Relaxed surfaces of C19Zr16Sc8Mg7Ba2 (R-3m)

Miller indices refer to the conventional cell with roughly a = 6.7 Å, c = 71.5 Å. A slab's termination, or an adsorbate's site, needn't be the most stable one. Unless it was free, the lattice is the bulk crystal's, which may come from another functional.

A (0001) slab with Ba2Mg beyond the crystal's formula (Ba4C19Mg8Sc8Zr16), relaxed in r2SCAN:
55
Lattice="6.6759 0 0 -3.3379 5.7815 0 0 0 41.7183" pbc="T T F"
Ba 0 0 8.013
Mg 3.338 1.927 9.023
Ba 0 3.854 9.996
Mg 1.635 0.944 11.451
Mg 5.041 0.944 11.451
Mg 3.338 3.894 11.451
Sc 0 0 14.238
Sc 3.338 0.001 14.245
Sc -1.669 2.89 14.245
Sc 1.669 2.89 14.245
C 0 1.925 15.368
C 3.338 1.927 15.38
C -1.671 4.819 15.368
C 1.671 4.819 15.368
Zr 1.679 0.97 16.805
Zr 4.996 0.97 16.805
Zr 3.338 3.842 16.805
Zr 0 3.854 16.831
C -1.658 2.897 18.138
C 1.658 2.897 18.138
C 0 5.768 18.138
C 0 0 18.174
Zr 0 1.872 19.465
Zr 3.338 1.927 19.523
Zr -1.717 4.846 19.465
Zr 1.717 4.846 19.465
C 1.669 0.964 20.859
C 5.007 0.964 20.859
C 3.338 3.854 20.859
Zr 0 0 22.195
Zr 3.338 0.056 22.254
Zr 1.717 2.863 22.254
Zr 4.959 2.863 22.254
C 3.338 1.927 23.545
C 0 1.94 23.58
C -1.658 4.811 23.58
C 1.658 4.811 23.58
Zr 1.659 0.958 24.914
Zr 5.017 0.958 24.914
Zr 0 3.854 24.887
Zr 3.338 3.866 24.914
C 0 0 26.338
C 3.338 0.002 26.35
C 1.671 2.89 26.35
C 5.005 2.89 26.35
Sc 0 1.927 27.473
Sc 3.338 1.927 27.48
Sc -1.669 4.818 27.473
Sc 1.669 4.818 27.473
Mg 1.703 0.983 30.267
Mg 4.973 0.983 30.267
Mg 3.338 3.815 30.267
Ba 0 3.854 31.723
Mg 0 0 32.695
Ba 3.338 1.927 33.705

A (0001) slab with Ba4 beyond the crystal's formula (Ba8C38Mg14Sc16Zr32), relaxed in r2SCAN:
108
Lattice="6.6759 0 0 0 11.563 0 0 0 41.7183" pbc="T T F"
Ba 3.338 6.055 8.007
Ba 0 11.281 8.057
Mg 0 7.688 9.036
Ba 0 3.883 10.075
Ba 3.338 9.568 10.171
Mg 1.66 0.966 11.436
Mg 5.016 0.966 11.436
Mg 3.338 3.839 11.445
Mg 1.69 6.683 11.464
Mg 4.986 6.683 11.464
Mg 0 9.673 11.467
Sc 3.338 0.001 14.242
Sc 1.67 2.892 14.245
Sc 5.006 2.892 14.245
Sc 3.338 5.783 14.241
Sc 0 11.56 14.236
Sc 0 5.783 14.253
Sc 1.666 8.668 14.251
Sc 5.009 8.668 14.251
C 0 1.924 15.361
C 3.338 1.926 15.375
C 1.672 4.819 15.367
C 5.004 4.819 15.367
C 0 7.709 15.383
C 3.338 7.703 15.371
C 1.666 10.601 15.365
C 5.01 10.601 15.365
Zr 1.679 0.969 16.803
Zr 4.997 0.969 16.803
Zr 3.338 3.842 16.805
Zr 0 3.854 16.832
Zr 1.66 6.751 16.808
Zr 5.016 6.751 16.808
Zr 0 9.625 16.806
Zr 3.338 9.635 16.832
C 1.658 2.897 18.136
C 5.018 2.897 18.136
C 0 5.767 18.138
C 1.681 8.679 18.138
C 4.995 8.679 18.138
C 3.338 11.551 18.136
C 0 0 18.172
C 3.338 5.781 18.175
Zr 0 1.872 19.464
Zr 3.338 1.927 19.522
Zr 1.717 4.845 19.466
Zr 4.959 4.845 19.466
Zr 0 7.709 19.524
Zr 3.338 7.653 19.467
Zr 1.621 10.627 19.465
Zr 5.055 10.627 19.465
C 1.669 0.964 20.858
C 5.007 0.964 20.858
C 3.338 3.854 20.859
C 1.669 6.745 20.86
C 5.007 6.745 20.86
C 0 9.636 20.859
Zr 0 0 22.194
Zr 3.338 5.782 22.196
Zr 3.338 0.055 22.252
Zr 1.717 2.863 22.252
Zr 4.959 2.863 22.252
Zr 0 5.837 22.254
Zr 1.621 8.644 22.254
Zr 5.055 8.644 22.254
C 3.338 1.928 23.543
C 0 7.708 23.546
C 0 1.941 23.58
C 1.658 4.812 23.582
C 5.018 4.812 23.582
C 3.338 7.721 23.582
C 1.681 10.592 23.58
C 4.995 10.592 23.58
Zr 1.66 0.958 24.91
Zr 5.016 0.958 24.91
Zr 0 3.854 24.886
Zr 3.338 3.867 24.913
Zr 1.679 6.74 24.915
Zr 4.997 6.74 24.915
Zr 0 9.646 24.912
Zr 3.338 9.636 24.886
C 0 0 26.335
C 3.338 0.005 26.347
C 3.338 5.783 26.343
C 1.672 2.889 26.351
C 5.004 2.889 26.351
C 0 5.784 26.358
C 1.666 8.67 26.353
C 5.01 8.67 26.353
Sc 0 1.926 27.465
Sc 3.338 1.925 27.477
Sc 1.67 4.816 27.474
Sc 5.006 4.816 27.474
Sc 0 7.711 27.482
Sc 3.338 7.708 27.476
Sc 1.666 10.603 27.467
Sc 5.009 10.603 27.467
Mg 1.69 1.025 30.255
Mg 4.986 1.025 30.255
Mg 3.338 3.87 30.274
Mg 1.66 6.743 30.282
Mg 5.016 6.743 30.282
Mg 0 9.599 30.251
Ba 3.338 9.704 31.548
Ba 0 3.825 31.643
Mg 0 0.021 32.682
Ba 3.338 1.653 33.711
Ba 0 7.99 33.662

A (0001) slab with C19Sc8Zr16 beyond the crystal's formula (Ba2C38Mg7Sc16Zr32), relaxed in r2SCAN:
95
Lattice="6.6759 0 0 -3.3379 5.7815 0 0 0 53.0235" pbc="T T F"
Sc 0 0 7.964
Sc -1.666 2.893 7.96
Sc 1.666 2.893 7.96
Sc 0 5.777 7.96
C 0 1.921 9.023
C 3.338 1.927 9.03
C -1.674 4.821 9.023
C 1.674 4.821 9.023
Zr 1.678 0.969 10.508
Zr 4.998 0.969 10.508
Zr 3.338 3.844 10.508
Zr 0 3.854 10.54
C -1.658 2.897 11.814
C 1.658 2.897 11.814
C 0 5.769 11.814
C 0 0 11.856
Zr 0 1.87 13.154
Zr 3.338 1.927 13.213
Zr -1.719 4.846 13.154
Zr 1.719 4.846 13.154
C 1.67 0.964 14.544
C 5.006 0.964 14.544
C 3.338 3.853 14.544
Zr 0 0 15.883
Zr 3.338 0.055 15.937
Zr 1.717 2.863 15.937
Zr 4.959 2.863 15.937
C 3.338 1.927 17.228
C 0 1.94 17.266
C -1.658 4.811 17.266
C 1.658 4.811 17.266
Zr 1.659 0.958 18.597
Zr 5.017 0.958 18.597
Zr 0 3.854 18.574
Zr 3.338 3.866 18.597
C 0 0 20.015
C 3.338 0.003 20.039
C 1.672 2.889 20.039
C 5.004 2.889 20.039
Sc 0 1.921 21.155
Sc 3.338 1.927 21.174
Sc -1.674 4.821 21.155
Sc 1.674 4.821 21.155
Mg 1.658 0.957 23.947
Mg 5.018 0.957 23.947
Mg 3.338 3.867 23.947
Ba 0 3.854 25.536
Mg 0 0 26.512
Ba 3.338 1.927 27.487
Mg 0 1.914 29.077
Mg -1.68 4.824 29.077
Mg 1.68 4.824 29.077
Sc 0 3.854 31.85
Sc 1.664 0.96 31.869
Sc 5.012 0.96 31.869
Sc 3.338 3.861 31.869
C 0 0 33.009
C -1.666 2.892 32.985
C 1.666 2.892 32.985
C 0 5.778 32.985
Zr 0 1.916 34.427
Zr 3.338 1.927 34.45
Zr -1.679 4.824 34.427
Zr 1.679 4.824 34.427
C 1.68 0.97 35.757
C 4.995 0.97 35.757
C 3.338 3.841 35.757
C 0 3.854 35.795
Zr 0 0 37.14
Zr -1.621 2.918 37.087
Zr 1.621 2.918 37.087
Zr 0 5.726 37.087
C 0 1.928 38.48
C -1.668 4.817 38.48
C 1.668 4.817 38.48
Zr 0 3.854 39.811
Zr 1.619 0.935 39.87
Zr 5.056 0.935 39.87
Zr 3.338 3.912 39.87
C 0 0 41.167
C 3.338 0.012 41.209
C 1.679 2.885 41.209
C 4.996 2.885 41.209
Zr 0 1.938 42.516
Zr 3.338 1.927 42.484
Zr -1.66 4.813 42.516
Zr 1.66 4.813 42.516
C 1.664 0.96 44.001
C 5.012 0.96 44.001
C 0 3.854 43.994
C 3.338 3.861 44.001
Sc 0 0 45.06
Sc 3.338 0.004 45.063
Sc 1.672 2.889 45.063
Sc 5.003 2.889 45.063

A (0001) slab with Ba2Mg7 beyond the crystal's formula (Ba4C19Mg14Sc8Zr16), relaxed in r2SCAN:
61
Lattice="6.6759 0 0 -3.3379 5.7815 0 0 0 44.9119" pbc="T T F"
Mg 3.338 0.016 7.912
Mg 1.683 2.883 7.912
Mg 4.993 2.883 7.912
Ba 0 0 9.637
Mg 3.338 1.927 10.526
Ba 0 3.854 11.325
Mg 1.658 0.957 13.058
Mg 5.018 0.957 13.058
Mg 3.338 3.867 13.058
Sc 0 0 15.836
Sc 3.338 0.006 15.843
Sc 1.674 2.888 15.843
Sc 5.002 2.888 15.843
C 0 1.926 16.962
C 3.338 1.927 16.98
C -1.67 4.819 16.962
C 1.67 4.819 16.962
Zr 1.679 0.969 18.403
Zr 4.997 0.969 18.403
Zr 3.338 3.843 18.403
Zr 0 3.854 18.428
C -1.658 2.897 19.734
C 1.658 2.897 19.734
C 0 5.768 19.734
C 0 0 19.77
Zr 0 1.872 21.062
Zr 3.338 1.927 21.12
Zr -1.717 4.846 21.062
Zr 1.717 4.846 21.062
C 1.669 0.964 22.456
C 5.007 0.964 22.456
C 3.338 3.854 22.456
Zr 0 0 23.792
Zr 3.338 0.055 23.85
Zr 1.717 2.863 23.85
Zr 4.959 2.863 23.85
C 3.338 1.927 25.142
C 0 1.94 25.178
C -1.658 4.811 25.178
C 1.658 4.811 25.178
Zr 1.659 0.958 26.509
Zr 5.017 0.958 26.509
Zr 0 3.854 26.484
Zr 3.338 3.866 26.509
C 0 0 27.932
C 3.338 0.001 27.95
C 1.67 2.89 27.95
C 5.006 2.89 27.95
Sc 0 1.921 29.069
Sc 3.338 1.927 29.076
Sc -1.674 4.821 29.069
Sc 1.674 4.821 29.069
Mg 1.68 0.97 31.854
Mg 4.996 0.97 31.854
Mg 3.338 3.841 31.854
Ba 0 3.854 33.587
Mg 0 0 34.386
Ba 3.338 1.927 35.275
Mg 0 1.911 37
Mg -1.683 4.826 37
Mg 1.683 4.826 37

A (0001) slab with Ba4Mg12 beyond the crystal's formula (Ba8C38Mg26Sc16Zr32), relaxed in r2SCAN:
120
Lattice="6.6759 0 0 0 11.563 0 0 0 44.9119" pbc="T T F"
Mg 3.616 0.199 7.99
Mg 1.727 2.904 7.991
Mg 5.054 2.941 7.993
Mg 6.459 5.744 8.062
Mg 4.941 8.727 8.066
Ba 3.215 5.923 9.626
Ba 0.182 11.438 9.55
Mg 3.38 1.958 10.559
Mg 6.601 7.689 10.578
Ba 6.674 3.843 11.343
Ba 3.4 9.715 11.529
Mg 1.66 0.995 13.061
Mg 5.085 0.988 13.061
Mg 3.323 3.892 13.061
Mg 4.978 6.723 13.06
Mg 1.657 6.757 13.065
Mg 0.047 9.663 13.061
Sc 0.003 0 15.836
Sc 3.34 0.001 15.84
Sc 1.672 2.889 15.845
Sc 5.001 2.89 15.841
Sc 0 5.79 15.843
Sc 3.335 5.782 15.832
Sc 1.669 8.67 15.846
Sc 5.012 8.67 15.841
C 3.338 1.926 16.975
C 6.675 1.926 16.964
C 1.669 4.82 16.962
C 5.005 4.819 16.961
C 0 7.71 16.98
C 3.34 7.707 16.963
C 1.669 10.601 16.965
C 5.01 10.6 16.963
Zr 1.68 0.969 18.402
Zr 4.998 0.969 18.401
Zr 3.338 3.843 18.402
Zr 0 3.854 18.427
Zr 1.659 6.751 18.403
Zr 5.017 6.751 18.401
Zr 0.001 9.625 18.402
Zr 3.339 9.637 18.429
C 1.658 2.898 19.734
C 5.018 2.898 19.733
C 0 5.769 19.734
C 1.681 8.678 19.735
C 4.996 8.679 19.735
C 3.338 11.55 19.734
C 0 0 19.77
C 3.338 5.782 19.77
Zr 0 1.872 21.061
Zr 3.338 1.928 21.119
Zr 1.717 4.845 21.062
Zr 4.959 4.845 21.062
Zr 0 7.708 21.12
Zr 3.338 7.653 21.062
Zr 1.621 10.628 21.062
Zr 5.055 10.627 21.061
C 1.669 0.964 22.456
C 5.007 0.964 22.456
C 3.338 3.854 22.456
C 1.669 6.745 22.456
C 5.007 6.745 22.456
C 0 9.636 22.456
Zr 0 0 23.792
Zr 3.338 0.055 23.85
Zr 3.338 5.781 23.793
Zr 1.717 2.863 23.85
Zr 4.959 2.863 23.85
Zr 0 5.836 23.851
Zr 1.621 8.644 23.851
Zr 5.055 8.644 23.85
C 3.338 1.927 25.142
C 0 7.709 25.142
C 0 1.94 25.178
C 1.658 4.811 25.179
C 5.018 4.811 25.178
C 3.337 7.722 25.178
C 1.68 10.593 25.177
C 4.995 10.593 25.177
Zr 1.659 0.957 26.511
Zr 5.017 0.957 26.509
Zr 0 3.854 26.485
Zr 3.338 3.865 26.51
Zr 1.678 6.739 26.511
Zr 4.996 6.739 26.51
Zr -0.001 9.647 26.51
Zr 3.337 9.635 26.483
C 3.336 0.002 27.949
C 0.001 5.783 27.948
C 3.338 5.783 27.936
C 1.666 8.672 27.949
C 5.007 8.67 27.947
C 0 11.562 27.932
C 1.671 2.889 27.951
C 5.007 2.889 27.95
Sc 0 1.919 29.069
Sc 3.34 1.927 29.08
Sc 1.675 4.819 29.071
Sc 5.004 4.82 29.067
Sc 3.336 7.707 29.072
Sc 6.673 7.708 29.076
Sc 1.664 10.601 29.071
Sc 5.007 10.601 29.066
Mg 5.019 0.951 31.847
Mg 1.698 0.985 31.851
Mg 3.353 3.816 31.851
Mg 1.591 6.721 31.851
Mg 5.015 6.713 31.851
Mg 6.629 9.608 31.851
Ba 3.276 9.556 33.383
Ba 0.001 3.865 33.569
Mg 0.075 0.019 34.334
Mg 3.296 5.75 34.353
Ba 3.461 1.786 35.286
Ba 6.494 7.833 35.362
Mg 1.735 10.545 36.846
Mg 0.217 1.964 36.85
Mg 1.622 4.768 36.919
Mg 4.949 4.805 36.921
Mg 3.06 7.509 36.922

A (0001) slab with Ba4Mg8 beyond the crystal's formula (Ba8C38Mg22Sc16Zr32), relaxed in r2SCAN:
116
Lattice="6.6759 0 0 0 11.563 0 0 0 44.9119" pbc="T T F"
Mg 0 5.689 8.234
Mg 1.71 3.09 8.261
Mg 4.966 3.09 8.261
Ba 0 11.413 9.474
Ba 3.338 6.225 9.555
Mg 3.338 1.874 10.574
Mg 0 7.732 10.638
Ba 0 3.837 11.466
Ba 3.338 9.7 11.749
Mg 3.338 3.884 13.025
Mg 1.622 0.973 13.053
Mg 5.054 0.973 13.053
Mg 1.679 6.748 13.07
Mg 4.997 6.748 13.07
Mg 0 9.679 13.064
Sc 1.67 2.889 15.84
Sc 5.006 2.889 15.84
Sc 0 5.789 15.845
Sc 3.338 5.788 15.828
Sc 1.67 8.67 15.845
Sc 5.006 8.67 15.845
Sc 0 11.561 15.834
Sc 3.338 11.56 15.84
C 0 1.926 16.962
C 3.338 1.927 16.971
C 1.672 4.819 16.959
C 5.004 4.819 16.959
C 0 7.711 16.982
C 3.338 7.706 16.969
C 1.666 10.601 16.968
C 5.01 10.601 16.968
Zr 1.679 0.969 18.4
Zr 4.997 0.969 18.4
Zr 3.338 3.844 18.399
Zr 0 3.855 18.425
Zr 1.66 6.752 18.403
Zr 5.016 6.752 18.403
Zr 0 9.625 18.402
Zr 3.338 9.637 18.43
C 1.658 2.898 19.732
C 5.018 2.898 19.732
C 0 5.768 19.734
C 1.68 8.678 19.737
C 4.996 8.678 19.737
C 3.338 11.551 19.734
C 0 0.001 19.77
C 3.338 5.781 19.77
Zr 0 1.873 21.061
Zr 3.338 1.928 21.118
Zr 1.717 4.845 21.061
Zr 4.959 4.845 21.061
Zr 0 7.709 21.12
Zr 3.338 7.653 21.063
Zr 1.621 10.628 21.062
Zr 5.055 10.628 21.062
C 1.669 0.965 22.455
C 5.007 0.965 22.455
C 3.338 3.854 22.456
C 1.669 6.744 22.457
C 5.007 6.744 22.457
C 0 9.636 22.456
Zr 0 0 23.792
Zr 3.338 0.055 23.849
Zr 3.338 5.781 23.794
Zr 1.717 2.863 23.851
Zr 4.959 2.863 23.851
Zr 0 5.836 23.851
Zr 1.621 8.644 23.85
Zr 5.055 8.644 23.85
C 3.338 1.928 25.142
C 0 7.708 25.142
C 0 1.941 25.178
C 1.658 4.81 25.18
C 5.018 4.81 25.18
C 3.338 7.72 25.178
C 1.68 10.593 25.175
C 4.996 10.593 25.175
Zr 1.66 0.957 26.509
Zr 5.016 0.957 26.509
Zr 0 3.854 26.487
Zr 3.338 3.865 26.513
Zr 1.679 6.74 26.512
Zr 4.997 6.74 26.512
Zr 0 9.647 26.51
Zr 3.338 9.635 26.482
C 3.338 0.003 27.943
C 3.338 5.782 27.941
C 1.666 8.671 27.944
C 5.01 8.671 27.944
C 0 11.561 27.93
C 1.672 2.889 27.953
C 5.004 2.889 27.953
C 0 5.782 27.95
Sc 0 1.919 29.067
Sc 3.338 1.921 29.084
Sc 1.67 4.82 29.072
Sc 5.006 4.82 29.072
Sc 0 7.711 29.078
Sc 3.338 7.711 29.072
Sc 1.67 10.601 29.067
Sc 5.006 10.601 29.067
Mg 1.679 0.961 31.842
Mg 4.997 0.961 31.842
Mg 0 9.593 31.848
Mg 3.338 3.825 31.887
Mg 1.622 6.735 31.859
Mg 5.054 6.735 31.859
Ba 3.338 9.572 33.163
Ba 0 3.872 33.446
Mg 3.338 5.835 34.338
Mg 0 11.539 34.274
Ba 3.338 1.484 35.357
Ba 0 7.858 35.437
Mg 0 2.02 36.678
Mg 1.71 4.619 36.651
Mg 4.966 4.619 36.651
